Relaxed structures from a DFT study of GaEt3 adsorbed on bare α-quartz SiO2(0001), closed by siloxane bridges

They can include metastable forms and reference structures, such as a clean host or a free molecule. Learned potentials proposed many of the starting structures, and made any amorphous part.

A slab (C6GaH29O77Si35), relaxed in r2SCAN+rVV10 with the first 56 atoms held:
148
Lattice="12.8783 0 0 -6.4392 11.153 0 0 0 29" pbc="T T F"
O 4.898 0.035 5
H 0.004 0.703 5.009
O 0.299 1.628 5
H 8.283 2.296 5.009
O 8.578 3.221 5
H 3.683 3.89 5.009
O 3.978 4.815 5
H -0.916 5.483 5.009
O -0.621 6.408 5
H 7.363 7.076 5.009
O 7.658 8.001 5
H 2.764 8.669 5.009
O 3.058 9.595 5
H -1.836 10.263 5.009
H 6.634 0.006 5.192
H 2.035 1.599 5.192
H 10.314 3.192 5.192
H 5.714 4.786 5.192
H 1.115 6.379 5.192
H -3.485 7.972 5.192
H 4.794 9.565 5.192
O 7.541 0.274 5.441
O 2.942 1.867 5.441
O -1.658 3.46 5.441
O 6.621 5.053 5.441
O 2.022 6.647 5.441
O -2.578 8.24 5.441
O 5.701 9.833 5.441
Si 4.106 0.968 6.098
Si -0.493 2.562 6.098
Si 7.786 4.155 6.098
Si 3.187 5.748 6.098
Si -1.413 7.341 6.098
Si 6.866 8.935 6.098
Si 2.267 10.528 6.098
O 9.677 0.513 6.697
O 5.077 2.107 6.697
O 0.478 3.7 6.697
O 8.757 5.293 6.697
O 4.157 6.887 6.697
O -0.442 8.48 6.697
O -5.042 10.073 6.697
O -0.869 1.538 7.291
O 7.41 3.131 7.291
O 2.81 4.724 7.291
O -1.789 6.317 7.291
O 6.49 7.911 7.291
O 1.891 9.504 7.291
O -2.709 11.097 7.291
Si 10.744 0.739 7.89
Si 6.144 2.333 7.89
Si 1.545 3.926 7.89
Si -3.054 5.519 7.89
Si 5.224 7.113 7.89
Si 0.625 8.706 7.89
Si -3.974 10.299 7.89
O 6.549 0.882 8.458
O 1.942 2.473 8.458
O 10.228 4.068 8.458
O 5.628 5.661 8.454
O 1.023 7.255 8.46
O -3.575 8.847 8.458
O 4.707 10.44 8.458
O 10.153 1.575 9.133
O 5.554 3.168 9.133
O 0.954 4.762 9.133
O -3.652 6.352 9.13
O 4.635 7.947 9.134
O 0.035 9.544 9.134
O -4.572 11.132 9.13
Si 1.856 1.478 9.717
Si 10.145 3.075 9.719
Si 5.545 4.67 9.716
Si 0.943 6.261 9.721
Si -3.661 7.851 9.717
Si 4.626 9.447 9.719
Si 0.026 11.044 9.719
O 5.159 0.012 10.675
O 7.703 0.245 10.696
O 0.545 1.584 10.668
O 3.102 1.823 10.686
O 8.831 3.18 10.666
O -1.49 3.427 10.69
O 4.231 4.783 10.662
O 6.788 5.021 10.689
O -0.368 6.364 10.672
O 2.188 6.615 10.689
O 7.907 7.958 10.67
O -2.414 8.197 10.684
O 3.312 9.551 10.668
O 5.868 9.801 10.692
Si 7.842 0.312 12.309
Si 0.508 1.433 12.294
Si 3.233 1.908 12.3
Si 8.791 3.026 12.291
Si -1.364 3.504 12.306
Si 4.19 4.619 12.286
Si 6.914 5.096 12.304
Si -0.408 6.21 12.298
Si 2.316 6.685 12.305
Si 7.87 7.805 12.296
Si -2.284 8.277 12.299
Si 3.274 9.391 12.292
Si 5.995 9.877 12.307
Si -1.329 10.989 12.296
O 8.869 1.473 12.701
O 4.273 3.063 12.679
O -0.331 4.658 12.71
O 7.945 6.252 12.708
O 3.351 7.84 12.706
O -1.246 9.434 12.68
O -5.853 11.034 12.71
O 1.922 10.043 12.848
O 3.767 0.494 12.857
O -0.839 2.087 12.857
O 1.781 2.192 12.93
O 7.441 3.676 12.851
O 10.059 3.788 12.93
O 2.842 5.267 12.852
O 5.46 5.373 12.934
O -1.756 6.865 12.857
O 0.864 6.968 12.936
O 6.524 8.461 12.859
O -3.735 8.564 12.931
O 4.539 10.154 12.936
O 6.387 0.581 12.964
H 5.684 2.963 14.833
H 0.276 8.935 14.823
H 8.767 0.188 15.137
H -1.914 10.237 15.237
H 3.452 1.71 15.289
H 8.68 2.789 15.276
Ga 6.367 0.766 15.825
C 5.429 2.499 15.791
H 3.423 3.393 15.81
C -0.234 8.962 15.787
H -0.831 8.047 15.863
C -1.08 10.226 15.947
C 8.338 0.745 15.976
C 3.913 2.428 15.972
C 8.982 2.128 16.092
H 10.075 2.083 16.085
H 5.878 3.15 16.55
H 0.54 8.904 16.557
H 8.584 0.138 16.855
H -1.564 10.237 16.933
H 3.649 2.099 16.98
H 8.682 2.627 17.016

A slab (C6GaH29O77Si35), relaxed in r2SCAN+rVV10 with the first 56 atoms held:
148
Lattice="12.8783 0 0 -6.4392 11.153 0 0 0 29" pbc="T T F"
O 4.898 0.035 5
H 0.004 0.703 5.009
O 0.299 1.628 5
H 8.283 2.296 5.009
O 8.578 3.221 5
H 3.683 3.89 5.009
O 3.978 4.815 5
H -0.916 5.483 5.009
O -0.621 6.408 5
H 7.363 7.076 5.009
O 7.658 8.001 5
H 2.764 8.669 5.009
O 3.058 9.595 5
H -1.836 10.263 5.009
H 6.634 0.006 5.192
H 2.035 1.599 5.192
H 10.314 3.192 5.192
H 5.714 4.786 5.192
H 1.115 6.379 5.192
H -3.485 7.972 5.192
H 4.794 9.565 5.192
O 7.541 0.274 5.441
O 2.942 1.867 5.441
O -1.658 3.46 5.441
O 6.621 5.053 5.441
O 2.022 6.647 5.441
O -2.578 8.24 5.441
O 5.701 9.833 5.441
Si 4.106 0.968 6.098
Si -0.493 2.562 6.098
Si 7.786 4.155 6.098
Si 3.187 5.748 6.098
Si -1.413 7.341 6.098
Si 6.866 8.935 6.098
Si 2.267 10.528 6.098
O 9.677 0.513 6.697
O 5.077 2.107 6.697
O 0.478 3.7 6.697
O 8.757 5.293 6.697
O 4.157 6.887 6.697
O -0.442 8.48 6.697
O -5.042 10.073 6.697
O -0.869 1.538 7.291
O 7.41 3.131 7.291
O 2.81 4.724 7.291
O -1.789 6.317 7.291
O 6.49 7.911 7.291
O 1.891 9.504 7.291
O -2.709 11.097 7.291
Si 10.744 0.739 7.89
Si 6.144 2.333 7.89
Si 1.545 3.926 7.89
Si -3.054 5.519 7.89
Si 5.224 7.113 7.89
Si 0.625 8.706 7.89
Si -3.974 10.299 7.89
O 6.544 0.883 8.463
O 1.944 2.474 8.457
O 10.224 4.067 8.458
O 5.632 5.661 8.451
O 1.021 7.252 8.456
O -3.568 8.848 8.457
O 4.704 10.439 8.456
O 10.155 1.573 9.134
O 5.55 3.17 9.132
O 0.951 4.76 9.133
O -3.644 6.355 9.134
O 4.635 7.946 9.136
O 0.036 9.542 9.134
O -4.572 11.132 9.13
Si 1.858 1.478 9.716
Si 10.144 3.074 9.719
Si 5.545 4.671 9.712
Si 0.937 6.26 9.718
Si -3.653 7.856 9.719
Si 4.622 9.447 9.719
Si 0.024 11.04 9.723
O 7.707 0.24 10.693
O 0.548 1.586 10.668
O 3.105 1.822 10.684
O 8.83 3.176 10.667
O -1.492 3.428 10.69
O 4.236 4.794 10.664
O 6.783 5.021 10.69
O -0.372 6.364 10.671
O 2.183 6.613 10.685
O 7.911 7.966 10.665
O -2.411 8.207 10.693
O 3.311 9.553 10.668
O 5.867 9.803 10.688
O -1.287 11.143 10.675
Si 7.835 0.311 12.309
Si 0.511 1.432 12.294
Si 3.236 1.904 12.298
Si 8.791 3.018 12.292
Si -1.364 3.502 12.306
Si 4.19 4.616 12.283
Si 6.919 5.093 12.301
Si -0.411 6.211 12.297
Si 2.313 6.686 12.299
Si 7.87 7.807 12.289
Si -2.285 8.282 12.309
Si 3.271 9.394 12.294
Si 5.994 9.877 12.303
Si -1.328 10.989 12.3
O 8.867 1.468 12.709
O 4.279 3.062 12.671
O -0.333 4.659 12.71
O 7.949 6.252 12.691
O 3.352 7.838 12.694
O -1.253 9.438 12.713
O -5.851 11.033 12.706
O 7.442 3.676 12.849
O 2.84 5.264 12.841
O 6.519 8.457 12.85
O 3.764 0.493 12.859
O 6.382 0.594 12.941
O -0.835 2.086 12.857
O 1.784 2.193 12.928
O 10.059 3.78 12.933
O -1.757 6.865 12.86
O 0.863 6.967 12.935
O -3.741 8.562 12.936
O 1.923 10.046 12.857
O 4.54 10.155 12.933
O 5.463 5.365 12.953
H 5.809 3.008 14.884
H 8.615 4.846 15.016
H 4.738 8.226 15.027
H 3.251 3.288 15.229
H 3.188 6.168 15.239
H 7.311 7.039 15.264
H 3.869 1.754 15.838
C 5.358 3.365 15.815
Ga 5.518 5.333 15.859
C 4.197 7.966 15.939
C 3.929 2.841 15.961
C 8.517 5.368 15.969
C 7.265 6.243 16.015
C 3.907 6.467 16.007
H 3.285 8.572 15.964
H 9.434 5.948 16.108
H 5.996 2.962 16.611
H 8.496 4.602 16.748
H 4.822 8.288 16.776
H 3.515 3.076 16.944
H 3.419 6.213 16.957
H 7.215 6.778 16.972

A slab (C6GaH29O77Si35), relaxed in r2SCAN+rVV10 with the first 56 atoms held:
148
Lattice="12.8783 0 0 -6.4392 11.153 0 0 0 29" pbc="T T F"
O 4.898 0.035 5
H 0.004 0.703 5.009
O 0.299 1.628 5
H 8.283 2.296 5.009
O 8.578 3.221 5
H 3.683 3.89 5.009
O 3.978 4.815 5
H -0.916 5.483 5.009
O -0.621 6.408 5
H 7.363 7.076 5.009
O 7.658 8.001 5
H 2.764 8.669 5.009
O 3.058 9.595 5
H -1.836 10.263 5.009
H 6.634 0.006 5.192
H 2.035 1.599 5.192
H 10.314 3.192 5.192
H 5.714 4.786 5.192
H 1.115 6.379 5.192
H -3.485 7.972 5.192
H 4.794 9.565 5.192
O 7.541 0.274 5.441
O 2.942 1.867 5.441
O -1.658 3.46 5.441
O 6.621 5.053 5.441
O 2.022 6.647 5.441
O -2.578 8.24 5.441
O 5.701 9.833 5.441
Si 4.106 0.968 6.098
Si -0.493 2.562 6.098
Si 7.786 4.155 6.098
Si 3.187 5.748 6.098
Si -1.413 7.341 6.098
Si 6.866 8.935 6.098
Si 2.267 10.528 6.098
O 9.677 0.513 6.697
O 5.077 2.107 6.697
O 0.478 3.7 6.697
O 8.757 5.293 6.697
O 4.157 6.887 6.697
O -0.442 8.48 6.697
O -5.042 10.073 6.697
O -0.869 1.538 7.291
O 7.41 3.131 7.291
O 2.81 4.724 7.291
O -1.789 6.317 7.291
O 6.49 7.911 7.291
O 1.891 9.504 7.291
O -2.709 11.097 7.291
Si 10.744 0.739 7.89
Si 6.144 2.333 7.89
Si 1.545 3.926 7.89
Si -3.054 5.519 7.89
Si 5.224 7.113 7.89
Si 0.625 8.706 7.89
Si -3.974 10.299 7.89
O 6.544 0.881 8.459
O 1.953 2.474 8.452
O 10.22 4.066 8.457
O 5.63 5.662 8.457
O 1.023 7.252 8.455
O -3.575 8.849 8.462
O 4.705 10.44 8.456
O 10.151 1.573 9.133
O 5.554 3.17 9.133
O 0.956 4.759 9.135
O -3.644 6.355 9.133
O 4.626 7.946 9.13
O 0.037 9.541 9.134
O -4.568 11.136 9.132
Si 1.865 1.484 9.713
Si 10.137 3.073 9.719
Si 5.546 4.67 9.719
Si 0.942 6.261 9.718
Si -3.655 7.854 9.723
Si 4.618 9.445 9.716
Si 0.024 11.041 9.72
O 7.706 0.243 10.691
O 0.556 1.607 10.664
O 3.103 1.834 10.69
O 8.828 3.178 10.672
O -1.496 3.428 10.686
O 4.232 4.78 10.665
O 6.787 5.02 10.693
O -0.369 6.367 10.668
O 2.188 6.617 10.685
O 7.912 7.957 10.675
O -2.412 8.207 10.693
O 3.308 9.555 10.667
O 5.866 9.789 10.684
O -1.289 11.143 10.669
Si 7.834 0.317 12.307
Si 0.51 1.431 12.284
Si 3.239 1.909 12.302
Si 8.789 3.025 12.298
Si -1.365 3.502 12.3
Si 4.189 4.622 12.289
Si 6.913 5.096 12.309
Si -0.408 6.21 12.293
Si 2.315 6.694 12.3
Si 7.87 7.804 12.3
Si -2.284 8.279 12.309
Si 3.271 9.401 12.293
Si 5.996 9.873 12.299
Si -1.328 10.986 12.293
O 8.865 1.474 12.711
O 4.268 3.068 12.692
O -0.326 4.654 12.695
O 7.945 6.252 12.713
O 3.349 7.848 12.703
O -1.252 9.436 12.71
O -5.839 11.03 12.672
O -0.838 2.08 12.844
O 2.84 5.274 12.849
O 3.762 0.491 12.851
O 6.379 0.595 12.935
O 7.442 3.68 12.86
O 10.062 3.782 12.936
O 5.458 5.377 12.936
O -1.756 6.861 12.857
O 0.861 6.973 12.929
O 6.524 8.461 12.86
O -3.737 8.561 12.941
O 1.925 10.054 12.857
O 4.544 10.162 12.928
O 1.783 2.184 12.951
H -4.369 11.065 14.941
H 4.885 1.681 15.037
H 1.088 5.175 15.035
H 12.384 0.266 15.201
H -0.5 3.141 15.219
H 3.647 3.915 15.267
C 1.597 0.299 15.85
H 6.506 9.879 15.849
Ga 1.803 2.263 15.868
C 0.526 4.922 15.936
H -0.378 5.541 15.943
C 4.798 2.212 15.987
C 3.574 3.125 16.022
C 0.214 3.427 15.998
C -6.288 10.966 15.958
H 5.732 2.764 16.128
H -4.241 11.047 16.673
H 4.75 1.451 16.77
H 1.138 5.236 16.785
H 12.593 0.073 16.926
H -0.293 3.18 16.939
H 3.537 3.668 16.976

A slab (C6GaH29O77Si35), relaxed in r2SCAN+rVV10 with the first 56 atoms held:
148
Lattice="12.8783 0 0 -6.4392 11.153 0 0 0 29" pbc="T T F"
O 4.898 0.035 5
H 0.004 0.703 5.009
O 0.299 1.628 5
H 8.283 2.296 5.009
O 8.578 3.221 5
H 3.683 3.89 5.009
O 3.978 4.815 5
H -0.916 5.483 5.009
O -0.621 6.408 5
H 7.363 7.076 5.009
O 7.658 8.001 5
H 2.764 8.669 5.009
O 3.058 9.595 5
H -1.836 10.263 5.009
H 6.634 0.006 5.192
H 2.035 1.599 5.192
H 10.314 3.192 5.192
H 5.714 4.786 5.192
H 1.115 6.379 5.192
H -3.485 7.972 5.192
H 4.794 9.565 5.192
O 7.541 0.274 5.441
O 2.942 1.867 5.441
O -1.658 3.46 5.441
O 6.621 5.053 5.441
O 2.022 6.647 5.441
O -2.578 8.24 5.441
O 5.701 9.833 5.441
Si 4.106 0.968 6.098
Si -0.493 2.562 6.098
Si 7.786 4.155 6.098
Si 3.187 5.748 6.098
Si -1.413 7.341 6.098
Si 6.866 8.935 6.098
Si 2.267 10.528 6.098
O 9.677 0.513 6.697
O 5.077 2.107 6.697
O 0.478 3.7 6.697
O 8.757 5.293 6.697
O 4.157 6.887 6.697
O -0.442 8.48 6.697
O -5.042 10.073 6.697
O -0.869 1.538 7.291
O 7.41 3.131 7.291
O 2.81 4.724 7.291
O -1.789 6.317 7.291
O 6.49 7.911 7.291
O 1.891 9.504 7.291
O -2.709 11.097 7.291
Si 10.744 0.739 7.89
Si 6.144 2.333 7.89
Si 1.545 3.926 7.89
Si -3.054 5.519 7.89
Si 5.224 7.113 7.89
Si 0.625 8.706 7.89
Si -3.974 10.299 7.89
O 6.543 0.881 8.458
O 1.944 2.474 8.458
O 10.226 4.067 8.457
O 5.62 5.659 8.455
O 1.022 7.253 8.456
O -3.57 8.847 8.456
O 4.708 10.44 8.456
O 10.154 1.573 9.134
O 5.552 3.167 9.134
O 0.952 4.76 9.133
O -3.646 6.355 9.133
O 4.635 7.948 9.135
O 0.036 9.541 9.134
O -4.563 11.134 9.134
Si 1.862 1.481 9.72
Si 10.145 3.074 9.717
Si 5.539 4.667 9.716
Si 0.939 6.26 9.718
Si -3.655 7.856 9.718
Si 4.622 9.449 9.718
Si 0.022 11.041 9.719
O 7.703 0.245 10.69
O 0.552 1.583 10.672
O 3.106 1.841 10.689
O 8.831 3.179 10.665
O -1.49 3.427 10.688
O 4.233 4.772 10.674
O 6.782 5.027 10.684
O -0.371 6.365 10.67
O 2.184 6.614 10.686
O 7.909 7.969 10.665
O -2.413 8.206 10.692
O 3.308 9.56 10.664
O 5.864 9.803 10.691
O -1.291 11.143 10.668
Si 7.828 0.317 12.306
Si 0.508 1.429 12.297
Si 3.231 1.906 12.305
Si 8.792 3.023 12.289
Si -1.362 3.503 12.303
Si 4.186 4.612 12.297
Si 6.918 5.1 12.296
Si -0.411 6.212 12.296
Si 2.312 6.69 12.301
Si 7.868 7.812 12.289
Si -2.286 8.281 12.308
Si 3.265 9.401 12.289
Si 5.989 9.876 12.307
Si -1.334 10.988 12.294
O 8.861 1.474 12.709
O 4.265 3.061 12.712
O -0.331 4.66 12.708
O 7.948 6.257 12.689
O 3.348 7.847 12.692
O -1.253 9.438 12.709
O -5.856 11.031 12.712
O 3.753 0.486 12.848
O 7.445 3.684 12.847
O 2.839 5.271 12.846
O 6.374 0.599 12.933
O -0.838 2.087 12.856
O 1.779 2.189 12.938
O 10.06 3.783 12.93
O -1.758 6.865 12.858
O 0.861 6.971 12.934
O 6.518 8.458 12.854
O -3.741 8.565 12.935
O 1.917 10.052 12.852
O 4.535 10.156 12.935
O 5.465 5.357 12.95
H 8.859 5.003 15.009
H 4.071 6.812 15.019
H 6.965 2.359 15.057
H 4.508 1.684 15.259
H 3.376 4.319 15.282
H 6.889 6.632 15.254
C 8.623 5.507 15.947
C 3.619 6.386 15.918
H 2.546 6.599 15.879
H 5.569 0.504 16.017
C 6.384 2.539 15.966
Ga 5.833 4.432 15.96
C 3.915 4.891 16.045
C 7.149 5.903 16.03
H -3.589 6.373 16.019
C 5.229 1.543 16.067
H 7.09 2.396 16.792
H 8.896 4.821 16.752
H 4.028 6.944 16.764
H 4.677 1.659 17.003
H 3.531 4.503 16.997
H 6.951 6.43 16.973
